Relaxed structures from a DFT study of Mg on Ga's site next to interstitial H in Ga2O3 (C2/m); on the Ga site with 6 O at a mean 2.00 Å

They can include metastable forms, forms that only their symmetry keeps from distorting, and reference structures, such as a clean host or a free molecule. Many lattices were held, and may come from another functional. Learned potentials proposed many of the starting structures, and made any amorphous part.

A supercell with the defect (67 Ga, 1 H, 1 Mg and 102 O atoms, charge +1, net moment 1 μB), relaxed in HSE06:
171
Lattice="-3.3507 -4.5598 -11.2842 -1.3888 -12.1593 5.641 -10.8679 6.0797 -5.6454" pbc="T T T"
Ga -13.516 1.513 -15.264
O -13.052 -4.565 -13.494
O -13.046 -1.521 -13.495
O -13.049 1.525 -13.495
Ga -10.157 0.004 -12.956
Ga -10.173 -3.042 -12.942
O -9.189 -4.569 -12.65
O -9.183 -1.523 -12.645
Ga -13.411 -6.079 -12.338
Ga -13.387 -3.04 -12.342
Ga -13.367 0.002 -12.337
O -11.521 -6.089 -11.651
O -11.492 0.006 -11.653
O -5.389 -4.574 -11.625
O -11.517 -3.04 -11.65
O -13.595 -7.611 -10.928
O -7.445 -6.092 -10.948
O -13.582 -4.565 -10.929
O -7.447 -3.065 -10.899
O -13.559 -1.515 -10.927
Ga -11.704 -10.653 -10.253
Ga -5.532 -6.102 -10.251
Ga -11.738 -7.608 -10.244
Ga -11.72 -4.549 -10.241
Ga -5.571 -3.065 -10.217
Ga -11.682 -1.518 -10.233
Ga -11.671 1.525 -10.236
O -9.808 -7.615 -9.916
O -3.641 -6.087 -9.897
O -9.81 -4.534 -9.931
O -9.775 -1.523 -9.901
O -9.763 1.518 -9.925
Ga -8.83 -9.139 -9.805
Ga -8.878 -6.071 -9.795
Ga -8.791 -3.037 -9.602
Ga -8.8 -0.004 -9.598
O -12.019 -12.164 -9.083
O -12.041 -9.137 -9.098
O -12.04 -6.076 -9.098
O -12.039 -3.034 -9.078
O -5.898 -1.544 -9.061
O -12.015 0.005 -9.08
O -12.001 3.048 -9.083
O -5.921 -7.602 -9.048
O -5.939 -4.622 -9.024
H -7.316 -5.712 -8.198
O -8.236 -5.972 -8.003
O -8.366 -9.164 -7.947
O -8.337 -12.17 -7.821
O -8.345 -3.03 -7.826
O -8.319 0.009 -7.838
Ga -5.452 -13.682 -7.299
Ga -5.422 -10.646 -7.306
Ga -11.573 -9.102 -7.325
Ga -5.381 -7.604 -7.276
Ga -11.582 -6.095 -7.322
Ga -5.362 -4.539 -7.266
Ga -11.573 -3.043 -7.308
Ga -5.434 -1.51 -7.29
Ga -11.566 -0.002 -7.303
Ga -11.552 3.038 -7.308
O -10.549 -10.617 -7.05
O -10.572 -7.598 -7.108
O -4.452 -12.167 -7.021
O -4.422 -9.136 -7.023
O -4.407 -6.075 -7.009
O -10.575 -4.573 -7.048
O -4.417 -3.014 -7.008
O -10.583 -1.523 -7.008
O -10.576 1.516 -7.011
O -10.578 4.561 -7.012
Ga -8.664 -13.709 -6.683
Ga -2.505 -3.031 -6.69
Ga -8.671 -1.494 -6.68
Ga -8.663 1.531 -6.684
Ga -8.688 -10.727 -6.569
Mg -8.679 -7.566 -6.577
Ga -8.715 -4.473 -6.589
O -6.785 -13.689 -5.992
O -6.782 -10.631 -6.034
O -12.887 -9.116 -6.01
O -6.729 -7.595 -6.007
O -12.899 -6.074 -6.008
O -6.769 -4.554 -6.035
O -6.774 -1.52 -5.999
O -6.769 1.523 -6.006
O -8.82 -9.194 -5.277
O -8.823 -5.981 -5.286
O -2.683 -4.553 -5.283
O -8.84 -3.005 -5.254
O -2.683 -1.514 -5.283
O -8.829 0.007 -5.275
O -8.825 3.039 -5.282
O -8.832 -12.192 -5.243
Ga -6.933 -12.183 -4.567
Ga -6.932 -9.113 -4.609
Ga -13.047 -7.591 -4.598
Ga -6.925 -6.077 -4.615
Ga -6.923 -3.025 -4.59
Ga -6.934 0.008 -4.593
Ga -6.932 3.037 -4.598
O -5.032 -12.169 -4.275
O -5.023 -9.122 -4.274
O -11.122 -7.591 -4.306
O -5.017 -6.077 -4.271
O -11.163 -4.541 -4.281
O -5.014 -3.039 -4.275
O -11.178 -1.498 -4.26
O -5.023 -0.003 -4.268
O -11.16 1.527 -4.261
O -5.054 -15.221 -4.248
Ga -4.06 -13.696 -3.976
Ga -4.048 -10.646 -3.977
Ga -10.158 -9.124 -3.988
Ga -4.035 -7.603 -3.989
Ga -10.163 -6.055 -3.991
Ga -4.025 -4.561 -3.994
Ga -10.195 -3.018 -3.965
Ga -4.026 -1.517 -3.997
Ga -10.166 0.008 -3.98
Ga -10.154 3.039 -3.981
O -7.295 -7.59 -3.451
O -7.262 -4.549 -3.455
O -7.258 -10.646 -3.443
O -7.279 -1.515 -3.441
O -7.273 1.521 -3.434
O -3.568 -13.676 -2.213
O -3.586 -10.641 -2.206
O -9.717 -9.119 -2.211
O -3.582 -7.604 -2.211
O -9.719 -6.073 -2.216
O -3.564 -4.561 -2.222
O -9.715 -3.038 -2.204
O -3.566 -1.52 -2.222
O -3.577 1.506 -2.201
Ga -6.818 -10.632 -1.664
Ga -6.827 -7.59 -1.675
Ga -6.836 -4.554 -1.682
Ga -6.839 -1.522 -1.672
O -5.832 -12.154 -1.374
O -5.839 -9.108 -1.376
O -5.837 -6.067 -1.374
O -11.978 -4.558 -1.369
O -5.838 -3.038 -1.363
Ga -10.054 -7.598 -1.063
Ga -3.917 -6.088 -1.077
Ga -10.066 -4.562 -1.058
Ga -3.91 -3.04 -1.094
Ga -3.924 -0.011 -1.061
Ga -3.92 -12.159 -1.049
Ga -3.929 -9.121 -1.049
O -2.04 -9.115 -0.362
O -8.168 -7.598 -0.375
O -2.039 -6.073 -0.358
O -8.169 -4.562 -0.375
O -2.03 -3.039 -0.358
O -4.077 -4.548 0.324
O -4.089 -10.637 0.365
O -4.096 -7.588 0.368
O -10.231 -6.085 0.352
Ga -2.217 -7.591 1.049
Ga -2.19 -4.556 1.047
Ga -2.206 -10.632 1.05
O -6.412 -9.122 1.381
O -6.435 -6.105 1.362
Ga -5.427 -10.643 1.661
Ga -5.42 -7.61 1.682
O -2.53 -12.157 2.208
O -2.557 -9.109 2.21
O -2.588 -6.053 2.216
Ga -2.088 -12.161 3.986
